Relaxed structures from a DFT study of an adlayer of Al(CH3) on Mo(321)

They can include metastable forms and reference structures, such as a clean host or a free molecule. Learned potentials proposed many of the starting structures, and made any amorphous part.

A slab (Al14C14H42Mo66), relaxed in rev-vdW-DF2 with the first 30 atoms held:
136
Lattice="9.9571 0 0 -1.9914 11.1768 0 0 0 27.5" pbc="T T F"
Mo 0 0 6
Mo 7.966 1.863 6
Mo 5.974 3.726 6
Mo 3.983 5.588 6
Mo 1.991 7.451 6
Mo 0 9.314 6
Mo 2.987 0.532 6.841
Mo 0.996 2.395 6.841
Mo 8.961 4.258 6.841
Mo 6.97 6.121 6.841
Mo 4.978 7.983 6.841
Mo 2.987 9.846 6.841
Mo 5.974 1.065 7.683
Mo 3.983 2.927 7.683
Mo 1.991 4.79 7.683
Mo 0 6.653 7.683
Mo 7.966 8.516 7.683
Mo 5.974 10.379 7.683
Mo 8.961 1.597 8.525
Mo 6.97 3.46 8.525
Mo 4.978 5.322 8.525
Mo 2.987 7.185 8.525
Mo 0.996 9.048 8.525
Mo -0.996 10.911 8.525
Mo 3.983 0.266 9.366
Mo 1.991 2.129 9.366
Mo 0 3.992 9.366
Mo 7.966 5.854 9.366
Mo 5.974 7.717 9.366
Mo 3.983 9.58 9.366
Mo 6.981 0.8 10.196
Mo 4.997 2.653 10.227
Mo 2.99 4.52 10.2
Mo 1.001 6.376 10.208
Mo -0.989 8.243 10.203
Mo 6.977 10.112 10.193
Mo 6.011 5.061 11.037
Mo 4.005 6.917 11.044
Mo 0.029 10.641 11.037
Mo 0.032 1.328 11.077
Mo 8 3.195 11.068
Mo 2.026 8.776 11.052
Mo 2.986 1.849 11.895
Mo 0.996 3.721 11.913
Mo -0.972 5.577 11.898
Mo 6.988 7.441 11.859
Mo 4.993 9.284 11.859
Mo 2.999 11.155 11.89
Mo 7.951 0.52 12.661
Mo 6.006 2.394 12.727
Mo 3.991 4.257 12.658
Mo 1.994 6.099 12.704
Mo -0.004 7.951 12.674
Mo 7.954 9.827 12.67
Mo 7.052 4.825 13.543
Mo 0.947 10.345 13.547
Mo 0.981 1.048 13.591
Mo 8.997 2.906 13.646
Mo 5.024 6.656 13.55
Mo 3.024 8.5 13.635
Mo 3.93 10.83 14.255
Mo 3.976 1.544 14.38
Mo 6.1 8.988 14.398
Mo 2.129 3.47 14.474
Mo 0.13 5.29 14.525
Mo 8.115 7.188 14.489
Al 5.011 4.005 15.015
Al 8.502 0.454 15.22
Al 3 5.971 15.164
Al 0.88 7.862 15.163
Al -1.118 9.783 15.155
H 5.369 1.292 15.794
H 6.605 2.477 15.858
Al 0.355 2.412 16.031
Al 8.094 4.29 15.955
Al 6.125 6.422 15.956
Al 1.861 10.616 16.017
C 5.54 2.408 16.128
Al 4.271 8.991 16.216
Al 3.168 2.612 16.74
H -0.535 11.092 16.792
H 6.609 0.243 16.937
Al 1.363 4.89 16.904
H 3.956 6.599 16.914
Al -0.785 6.797 16.915
Al 7.11 8.897 16.907
H 1.994 8.241 17.001
C 7.649 0.592 17.053
H 5.493 2.334 17.218
C -1.239 10.332 17.164
C 3.103 6.006 17.276
C 0.953 8.007 17.26
H 7.602 1.575 17.521
H 7.918 10.943 17.576
H 3.596 5.151 17.74
H 0.537 8.908 17.693
H 6.103 11.083 17.778
C 7.879 3.833 17.899
C 5.875 5.953 17.888
C 0.474 1.944 18.003
H 5.476 4.935 17.955
H -0.748 9.861 18.019
C 1.794 10.957 17.995
H 2.732 6.635 18.081
H 1.089 7.302 18.087
H 8.523 2.999 18.169
H 6.852 3.563 18.168
C 3.946 8.892 18.199
H 4.726 0.272 18.279
H 2.969 0.451 18.285
H 1.369 1.361 18.254
H 9.576 1.352 18.348
H 6.839 5.94 18.381
H 8.179 4.66 18.549
H 5.214 6.603 18.461
H 2.937 8.655 18.536
H 0.508 2.832 18.627
H 4.192 9.885 18.597
H 1.7 10.078 18.638
C 3.732 2.781 18.673
H 4.617 8.182 18.679
H 4.625 2.176 18.881
C 1.2 4.812 18.928
C -1.079 6.938 18.921
C 6.836 9.068 18.912
H 3.984 3.808 18.973
H 6.182 9.916 19.15
H 1.98 4.15 19.316
H 0.243 4.469 19.333
H 7.869 6.897 19.325
H -0.648 7.893 19.253
H 2.953 2.425 19.362
H 1.412 5.802 19.356
H -0.509 6.157 19.424
H 6.407 8.195 19.412
H 7.803 9.272 19.385

A slab (Al15C15H45Mo66), relaxed in rev-vdW-DF2 with the first 30 atoms held:
141
Lattice="9.9571 0 0 -1.9914 11.1768 0 0 0 27.5" pbc="T T F"
Mo 0 0 6
Mo 7.966 1.863 6
Mo 5.974 3.726 6
Mo 3.983 5.588 6
Mo 1.991 7.451 6
Mo 0 9.314 6
Mo 2.987 0.532 6.841
Mo 0.996 2.395 6.841
Mo 8.961 4.258 6.841
Mo 6.97 6.121 6.841
Mo 4.978 7.983 6.841
Mo 2.987 9.846 6.841
Mo 5.974 1.065 7.683
Mo 3.983 2.927 7.683
Mo 1.991 4.79 7.683
Mo 0 6.653 7.683
Mo 7.966 8.516 7.683
Mo 5.974 10.379 7.683
Mo 8.961 1.597 8.525
Mo 6.97 3.46 8.525
Mo 4.978 5.322 8.525
Mo 2.987 7.185 8.525
Mo 0.996 9.048 8.525
Mo -0.996 10.911 8.525
Mo 3.983 0.266 9.366
Mo 1.991 2.129 9.366
Mo 0 3.992 9.366
Mo 7.966 5.854 9.366
Mo 5.974 7.717 9.366
Mo 3.983 9.58 9.366
Mo 6.978 0.795 10.208
Mo 4.98 2.66 10.199
Mo 2.995 4.521 10.208
Mo 0.997 6.386 10.199
Mo -0.987 8.246 10.208
Mo 6.971 10.111 10.199
Mo 7.999 3.184 11.036
Mo 4.016 6.909 11.036
Mo 0.033 10.635 11.036
Mo 0.05 1.319 11.064
Mo 6.024 5.045 11.064
Mo 2.041 8.771 11.064
Mo 4.993 -0.001 11.878
Mo 2.989 1.846 11.903
Mo 1.01 3.725 11.878
Mo -0.993 5.572 11.904
Mo 6.984 7.45 11.878
Mo 4.981 9.298 11.904
Mo 7.96 0.506 12.718
Mo 5.955 2.397 12.67
Mo 3.977 4.231 12.718
Mo 1.972 6.122 12.67
Mo -0.006 7.957 12.719
Mo 7.946 9.848 12.67
Mo 9.007 2.884 13.512
Mo 5.024 6.61 13.511
Mo 1.041 10.336 13.512
Mo 1.046 1.055 13.56
Mo 7.02 4.781 13.56
Mo 3.037 8.507 13.56
Mo 2.059 3.456 14.447
Mo 8.033 7.181 14.448
Mo 4.051 10.907 14.447
Mo 4.067 1.526 14.475
Mo 0.084 5.252 14.475
Mo 6.058 8.977 14.475
Al 6.92 2.291 15.052
Al 2.937 6.015 15.052
Al -1.046 9.74 15.052
Al 8.634 0.218 15.364
Al 4.651 3.943 15.364
Al 0.668 7.668 15.365
Al -0.013 2.851 15.938
Al 5.959 6.575 15.938
Al 1.979 10.3 15.938
H 0.683 0.696 16.465
H 6.658 4.421 16.464
H 2.673 8.148 16.465
Al 2.737 2.154 16.689
C 7.069 3.435 16.724
Al 8.71 5.877 16.689
C 3.087 7.161 16.721
Al 4.734 9.611 16.692
C -0.895 10.886 16.722
H 8.146 3.611 16.776
H 4.162 7.342 16.77
H 0.181 11.063 16.772
Al 5.354 1.181 16.885
Al 1.371 4.906 16.885
Al 7.347 8.628 16.886
C 4.332 4.208 17.349
C 0.351 7.933 17.35
C 8.316 0.481 17.35
H 7.954 1.494 17.505
H 3.971 5.221 17.504
H -0.013 8.945 17.505
H 6.753 3.216 17.742
H 2.774 6.939 17.74
H -1.208 10.663 17.741
H 3.545 3.607 17.833
H -0.435 7.328 17.834
H 5.54 11.057 17.84
H 9.161 0.36 18.025
C -0.107 2.779 17.968
H 5.175 4.086 18.027
C 5.866 6.505 17.968
H 1.194 7.813 18.027
C 1.884 10.231 17.968
H 0.263 1.812 18.304
H 6.234 5.537 18.303
H 2.254 9.264 18.303
H 8.853 2.913 18.395
H 4.87 6.642 18.394
H 0.888 10.366 18.394
H 0.522 3.498 18.49
H 6.497 7.223 18.49
H 2.514 10.95 18.49
C 2.588 1.803 18.688
C 8.561 5.528 18.688
C 4.579 9.256 18.689
H 1.872 1.005 18.922
C 5.792 1.591 18.852
H 7.845 4.731 18.923
C 1.809 5.318 18.852
H 3.865 8.456 18.921
C 7.784 9.041 18.853
H 6.869 1.683 19.036
H 2.887 5.407 19.036
H -1.095 9.13 19.037
H 3.54 1.506 19.127
H -0.443 5.232 19.127
H 5.532 8.96 19.129
H 5.324 2.536 19.162
H 2.265 2.699 19.232
H 1.343 6.263 19.162
H 8.239 6.425 19.232
H 7.32 9.988 19.161
H 4.254 10.15 19.235
H 5.434 0.836 19.565
H 1.45 4.562 19.565
H 7.424 8.287 19.566

A slab (Al15C15H45Mo66), relaxed in rev-vdW-DF2 with the first 30 atoms held:
141
Lattice="9.9571 0 0 -1.9914 11.1768 0 0 0 27.5" pbc="T T F"
Mo 0 0 6
Mo 7.966 1.863 6
Mo 5.974 3.726 6
Mo 3.983 5.588 6
Mo 1.991 7.451 6
Mo 0 9.314 6
Mo 2.987 0.532 6.841
Mo 0.996 2.395 6.841
Mo 8.961 4.258 6.841
Mo 6.97 6.121 6.841
Mo 4.978 7.983 6.841
Mo 2.987 9.846 6.841
Mo 5.974 1.065 7.683
Mo 3.983 2.927 7.683
Mo 1.991 4.79 7.683
Mo 0 6.653 7.683
Mo 7.966 8.516 7.683
Mo 5.974 10.379 7.683
Mo 8.961 1.597 8.525
Mo 6.97 3.46 8.525
Mo 4.978 5.322 8.525
Mo 2.987 7.185 8.525
Mo 0.996 9.048 8.525
Mo -0.996 10.911 8.525
Mo 3.983 0.266 9.366
Mo 1.991 2.129 9.366
Mo 0 3.992 9.366
Mo 7.966 5.854 9.366
Mo 5.974 7.717 9.366
Mo 3.983 9.58 9.366
Mo 6.982 0.799 10.217
Mo 4.982 2.66 10.199
Mo 2.997 4.514 10.207
Mo 0.999 6.381 10.189
Mo -0.986 8.241 10.194
Mo 6.966 10.116 10.192
Mo 8.003 3.179 11.045
Mo 4.016 6.91 11.031
Mo 0.036 10.642 11.036
Mo 0.052 1.32 11.072
Mo 6.024 5.04 11.061
Mo 2.042 8.774 11.057
Mo 5 0.009 11.889
Mo 2.982 1.842 11.923
Mo 1.017 3.715 11.886
Mo 8.964 5.566 11.9
Mo 6.978 7.44 11.868
Mo 4.977 9.308 11.907
Mo 1.975 6.128 12.649
Mo 7.931 9.84 12.606
Mo 5.964 2.398 12.683
Mo 3.991 4.24 12.7
Mo -0.002 7.951 12.694
Mo 7.981 0.509 12.773
Mo 9.037 2.89 13.531
Mo 5.015 6.613 13.509
Mo 3.041 8.513 13.548
Mo 1.051 10.327 13.501
Mo 1.071 1.043 13.627
Mo 7.031 4.782 13.569
Mo 8.017 7.177 14.423
Mo 4.087 1.59 14.481
Mo 2.095 3.512 14.459
Mo 0.096 5.287 14.467
Mo 6.035 8.989 14.477
Mo 4.044 10.927 14.467
Al -1.131 9.691 14.937
Al 2.931 6.065 15.029
Al 6.974 2.272 15.051
Al 4.684 4.027 15.358
Al 0.645 7.727 15.355
Al 8.693 0.151 15.499
H 1.689 0.89 15.777
Al 5.942 6.586 15.933
Al 1.922 10.39 15.94
Al 0.018 2.935 15.966
C 0.979 0.134 16.197
H 2.702 8.188 16.428
H 6.667 4.367 16.486
Al 8.665 5.82 16.644
C 3.043 7.182 16.727
Al 4.687 9.652 16.715
Al 2.945 2.479 16.784
C 7.048 3.37 16.761
H 8.127 3.511 16.829
H 4.125 7.293 16.815
Al 7.261 8.602 16.838
H -0.332 10.659 16.774
Al 5.411 1.23 16.881
Al 1.397 5.052 16.856
H 0.391 0.609 16.98
C 0.315 7.99 17.334
C 4.345 4.27 17.415
C 8.256 0.395 17.477
H 4.034 5.309 17.505
H -0.168 8.944 17.527
H 8.013 1.446 17.615
H 2.683 7.017 17.739
H 6.73 3.171 17.783
H -0.398 7.275 17.777
C 1.686 10.368 17.938
C -0.126 2.772 17.985
H 5.247 4.164 18.015
C 5.903 6.642 17.995
H 1.158 7.951 18.021
H 5.415 11.075 17.969
H 3.599 3.787 18.077
H 9.077 0.181 18.169
H 0.223 1.805 18.346
H 6.24 5.666 18.339
H 0.658 10.478 18.293
H 8.844 2.93 18.423
H 4.909 6.808 18.417
H 2.077 9.447 18.365
H 2.23 11.165 18.442
H 0.523 3.493 18.477
H 6.554 7.34 18.537
H -1.382 10.033 18.647
C 2.583 1.933 18.703
C 8.53 5.503 18.653
C 7.856 9.201 18.677
C 4.404 9.265 18.694
H 1.894 1.088 18.804
C 1.764 5.397 18.846
C 5.758 1.594 18.88
H 7.787 4.733 18.899
H 3.667 8.476 18.885
H 6.831 1.667 19.101
H -0.484 5.166 19.08
H 2.834 5.53 19.052
H 3.501 1.652 19.22
H 5.301 2.543 19.189
H 1.257 6.322 19.154
H 8.246 6.408 19.204
H 8.353 8.387 19.222
H 5.327 8.953 19.188
H 4.056 10.161 19.223
H 2.158 2.766 19.276
H 7.016 9.545 19.291
H 1.419 4.62 19.54
H 5.365 0.83 19.565

A slab (Al15C15H45Mo66), relaxed in rev-vdW-DF2 with the first 30 atoms held:
141
Lattice="9.9571 0 0 -1.9914 11.1768 0 0 0 27.5" pbc="T T F"
Mo 0 0 6
Mo 7.966 1.863 6
Mo 5.974 3.726 6
Mo 3.983 5.588 6
Mo 1.991 7.451 6
Mo 0 9.314 6
Mo 2.987 0.532 6.841
Mo 0.996 2.395 6.841
Mo 8.961 4.258 6.841
Mo 6.97 6.121 6.841
Mo 4.978 7.983 6.841
Mo 2.987 9.846 6.841
Mo 5.974 1.065 7.683
Mo 3.983 2.927 7.683
Mo 1.991 4.79 7.683
Mo 0 6.653 7.683
Mo 7.966 8.516 7.683
Mo 5.974 10.379 7.683
Mo 8.961 1.597 8.525
Mo 6.97 3.46 8.525
Mo 4.978 5.322 8.525
Mo 2.987 7.185 8.525
Mo 0.996 9.048 8.525
Mo -0.996 10.911 8.525
Mo 3.983 0.266 9.366
Mo 1.991 2.129 9.366
Mo 0 3.992 9.366
Mo 7.966 5.854 9.366
Mo 5.974 7.717 9.366
Mo 3.983 9.58 9.366
Mo 6.981 0.799 10.217
Mo 4.982 2.66 10.199
Mo 2.997 4.513 10.207
Mo 0.998 6.382 10.189
Mo -0.986 8.241 10.194
Mo 6.966 10.116 10.192
Mo 8.003 3.178 11.046
Mo 4.015 6.91 11.03
Mo 0.035 10.643 11.037
Mo 0.051 1.32 11.071
Mo 6.024 5.04 11.061
Mo 2.041 8.775 11.057
Mo 4.999 0.01 11.889
Mo 2.981 1.842 11.924
Mo 1.017 3.714 11.886
Mo 8.963 5.566 11.9
Mo 6.977 7.44 11.868
Mo 4.977 9.308 11.907
Mo 1.975 6.129 12.648
Mo 7.93 9.84 12.606
Mo 5.963 2.398 12.683
Mo 3.991 4.241 12.7
Mo -0.003 7.951 12.693
Mo 7.981 0.51 12.774
Mo 9.038 2.89 13.532
Mo 5.015 6.614 13.509
Mo 3.041 8.514 13.548
Mo 1.049 10.327 13.503
Mo 1.069 1.044 13.631
Mo 7.031 4.782 13.569
Mo 8.016 7.177 14.424
Mo 4.086 1.591 14.481
Mo 2.096 3.514 14.46
Mo 0.095 5.288 14.468
Mo 6.034 8.989 14.477
Mo 4.044 10.926 14.466
Al -1.133 9.689 14.935
Al 2.933 6.066 15.027
Al 6.974 2.272 15.051
Al 4.684 4.028 15.358
Al 0.645 7.728 15.354
Al 8.699 0.153 15.497
H 1.697 0.887 15.781
Al 5.937 6.587 15.932
Al 1.925 10.388 15.94
Al 0.022 2.941 15.968
C 0.97 0.141 16.189
H 2.703 8.184 16.426
H 6.672 4.365 16.484
Al 8.66 5.813 16.642
C 3.039 7.179 16.729
Al 4.701 9.67 16.72
Al 2.943 2.485 16.786
C 7.048 3.367 16.762
H 8.127 3.503 16.834
H 4.12 7.29 16.82
Al 7.262 8.593 16.839
H -0.354 10.648 16.761
Al 5.407 1.235 16.88
Al 1.399 5.065 16.855
H 0.393 0.622 16.979
C 0.315 7.993 17.333
C 4.347 4.273 17.416
C 8.253 0.392 17.476
H 4.037 5.312 17.506
H -0.172 8.945 17.525
H 8.02 1.445 17.61
H 2.676 7.018 17.742
H 6.725 3.171 17.783
H -0.397 7.275 17.772
C 1.679 10.377 17.936
C -0.128 2.769 17.987
H 5.25 4.167 18.014
C 5.904 6.647 17.995
H 1.157 7.959 18.022
H 5.409 11.085 17.978
H 3.603 3.789 18.078
H 9.075 0.173 18.165
H 0.218 1.802 18.349
H 6.241 5.67 18.339
H 0.647 10.492 18.281
H 4.21 0.001 18.439
H 8.842 2.929 18.425
H 4.911 6.814 18.419
H 2.066 9.46 18.375
H 0.522 3.49 18.478
H 6.556 7.342 18.539
H -1.385 10.033 18.647
C 2.582 1.943 18.707
C 8.528 5.502 18.651
C 7.855 9.199 18.677
C 4.399 9.27 18.693
H 1.892 1.099 18.813
C 1.76 5.399 18.847
C 5.758 1.595 18.88
H 7.783 4.735 18.899
H 3.661 8.48 18.875
H 6.83 1.667 19.099
H -0.486 5.161 19.076
H 2.831 5.529 19.055
H 3.5 1.663 19.225
H 5.301 2.545 19.189
H 1.256 6.325 19.157
H 8.249 6.408 19.203
H 8.354 8.387 19.224
H 5.319 8.957 19.193
H 4.048 10.164 19.223
H 2.159 2.779 19.277
H 7.013 9.541 19.29
H 1.411 4.621 19.538
H 5.362 0.832 19.564

A slab (Al15C15H45Mo66), relaxed in rev-vdW-DF2 with the first 30 atoms held:
141
Lattice="9.9571 0 0 -1.9914 11.1768 0 0 0 27.5" pbc="T T F"
Mo 0 0 6
Mo 7.966 1.863 6
Mo 5.974 3.726 6
Mo 3.983 5.588 6
Mo 1.991 7.451 6
Mo 0 9.314 6
Mo 2.987 0.532 6.841
Mo 0.996 2.395 6.841
Mo 8.961 4.258 6.841
Mo 6.97 6.121 6.841
Mo 4.978 7.983 6.841
Mo 2.987 9.846 6.841
Mo 5.974 1.065 7.683
Mo 3.983 2.927 7.683
Mo 1.991 4.79 7.683
Mo 0 6.653 7.683
Mo 7.966 8.516 7.683
Mo 5.974 10.379 7.683
Mo 8.961 1.597 8.525
Mo 6.97 3.46 8.525
Mo 4.978 5.322 8.525
Mo 2.987 7.185 8.525
Mo 0.996 9.048 8.525
Mo -0.996 10.911 8.525
Mo 3.983 0.266 9.366
Mo 1.991 2.129 9.366
Mo 0 3.992 9.366
Mo 7.966 5.854 9.366
Mo 5.974 7.717 9.366
Mo 3.983 9.58 9.366
Mo 6.977 0.789 10.199
Mo 4.978 2.658 10.192
Mo 3.001 4.522 10.21
Mo 0.999 6.396 10.213
Mo -0.992 8.246 10.206
Mo 6.969 10.11 10.193
Mo 8 3.183 11.02
Mo 4.015 6.912 11.042
Mo 0.033 10.625 11.048
Mo 0.056 1.313 11.052
Mo 6.025 5.051 11.063
Mo 2.037 8.775 11.069
Mo 2.993 1.842 11.91
Mo 1.017 3.721 11.875
Mo 8.961 5.572 11.9
Mo 6.98 7.464 11.883
Mo 4.983 9.296 11.908
Mo 2.995 11.164 11.886
Mo 5.958 2.393 12.639
Mo 7.963 0.507 12.676
Mo 3.992 4.228 12.738
Mo 1.962 6.111 12.655
Mo -0.035 7.956 12.73
Mo 7.953 9.853 12.683
Mo 9.018 2.886 13.469
Mo 7.051 4.805 13.534
Mo 5.039 6.595 13.523
Mo 1.023 10.334 13.55
Mo 1.051 1.046 13.563
Mo 3.017 8.497 13.604
Mo 4.081 10.938 14.438
Mo 4.076 1.525 14.476
Mo 2.064 3.452 14.462
Mo 0.093 5.264 14.491
Mo 8.028 7.159 14.474
Mo 6.075 9.02 14.475
Al 6.91 2.343 15.017
Al 2.939 5.974 15.016
Al -1.151 9.725 15.126
Al 8.642 0.295 15.318
Al 0.769 7.758 15.284
Al 4.655 3.944 15.418
Al -0.052 2.794 15.868
Al 2.123 10.209 15.965
H 6.722 4.778 16.148
Al 5.184 7.086 16.071
H 8.202 3.988 16.426
C 7.126 3.788 16.452
H 0.674 0.685 16.575
Al 2.636 2.002 16.648
H 0.223 11.046 16.698
Al 5.291 1.236 16.837
Al -0.954 6.108 16.783
H 2.42 6.683 16.84
Al 4.978 9.948 16.784
C -0.856 10.88 16.755
Al 1.363 4.643 16.918
H 3.147 8.226 16.863
C 3.401 7.168 17.01
Al 7.244 8.311 16.993
C 0.484 7.957 17.318
C 8.294 0.498 17.38
H 8.053 1.559 17.428
C 4.432 4.197 17.41
H 6.831 3.602 17.48
H 0.05 8.942 17.463
H 4.033 5.184 17.618
H 3.661 3.522 17.808
H 5.894 5.681 17.752
H -1.091 10.591 17.779
C -0.169 2.869 17.902
C 6.059 6.746 17.922
H 1.426 7.94 17.863
H 9.2 0.328 17.959
H -0.141 7.35 18.002
C 1.952 10.299 18.006
H 7.521 0.125 18.074
H 5.272 4.057 18.094
H 3.541 6.98 18.079
H 8.768 3.098 18.221
H 0.098 1.885 18.286
H 7.028 6.714 18.408
H 2.362 9.38 18.429
H 0.932 10.399 18.38
H 0.458 3.527 18.506
H 2.518 11.086 18.512
C 2.5 1.806 18.675
C 5.833 1.755 18.732
H 5.359 7.09 18.688
H 6.775 2.317 18.785
C 1.847 5.263 18.826
C 8.691 5.603 18.755
C 4.682 9.452 18.753
H 1.719 1.081 18.942
H 7.819 4.948 18.884
C 7.826 8.976 18.853
H 2.921 5.257 19.036
H 1.475 6.273 19.04
H 4.035 8.596 18.964
H -1.052 8.925 19.045
H 3.422 1.436 19.126
H 7.511 9.999 19.093
H 5.066 2.374 19.208
H 2.263 2.746 19.188
H -0.418 5.093 19.209
H 5.643 9.257 19.232
H 4.245 10.296 19.3
H 5.978 0.885 19.386
H 8.531 6.493 19.385
H 1.399 4.61 19.59
H 7.347 8.332 19.607

A slab (Mo66), relaxed in rev-vdW-DF2 with the first 30 atoms held:
66
Lattice="9.9571 0 0 -1.9914 11.1768 0 0 0 27.5" pbc="T T F"
Mo 0 0 6
Mo 7.966 1.863 6
Mo 5.974 3.726 6
Mo 3.983 5.588 6
Mo 1.991 7.451 6
Mo 0 9.314 6
Mo 2.987 0.532 6.841
Mo 0.996 2.395 6.841
Mo 8.961 4.258 6.841
Mo 6.97 6.121 6.841
Mo 4.978 7.983 6.841
Mo 2.987 9.846 6.841
Mo 5.974 1.065 7.683
Mo 3.983 2.927 7.683
Mo 1.991 4.79 7.683
Mo 0 6.653 7.683
Mo 7.966 8.516 7.683
Mo 5.974 10.379 7.683
Mo 8.961 1.597 8.525
Mo 6.97 3.46 8.525
Mo 4.978 5.322 8.525
Mo 2.987 7.185 8.525
Mo 0.996 9.048 8.525
Mo -0.996 10.911 8.525
Mo 3.983 0.266 9.366
Mo 1.991 2.129 9.366
Mo 0 3.992 9.366
Mo 7.966 5.854 9.366
Mo 5.974 7.717 9.366
Mo 3.983 9.58 9.366
Mo 6.992 0.788 10.217
Mo 5 2.651 10.217
Mo 3.009 4.514 10.217
Mo 1.017 6.377 10.217
Mo -0.974 8.239 10.217
Mo 6.992 10.103 10.217
Mo 0.039 1.303 11.07
Mo 8.005 3.165 11.071
Mo 6.013 5.029 11.07
Mo 4.022 6.891 11.07
Mo 2.031 8.754 11.07
Mo 0.039 10.617 11.07
Mo 3.024 1.841 11.907
Mo 1.034 3.703 11.908
Mo -0.958 5.565 11.906
Mo 7.007 7.428 11.907
Mo 5.016 9.291 11.907
Mo 3.024 11.154 11.907
Mo 7.991 0.516 12.773
Mo 6.001 2.379 12.774
Mo 4.009 4.242 12.773
Mo 2.018 6.105 12.774
Mo 0.026 7.968 12.774
Mo 7.992 9.83 12.774
Mo 0.965 1.084 13.483
Mo 8.93 2.947 13.484
Mo 6.939 4.81 13.482
Mo 4.949 6.673 13.483
Mo 2.956 8.536 13.483
Mo 0.965 10.399 13.483
Mo 3.963 1.571 14.221
Mo 1.973 3.433 14.222
Mo -0.019 5.297 14.22
Mo 7.947 7.16 14.222
Mo 5.955 9.022 14.222
Mo 3.964 10.884 14.222
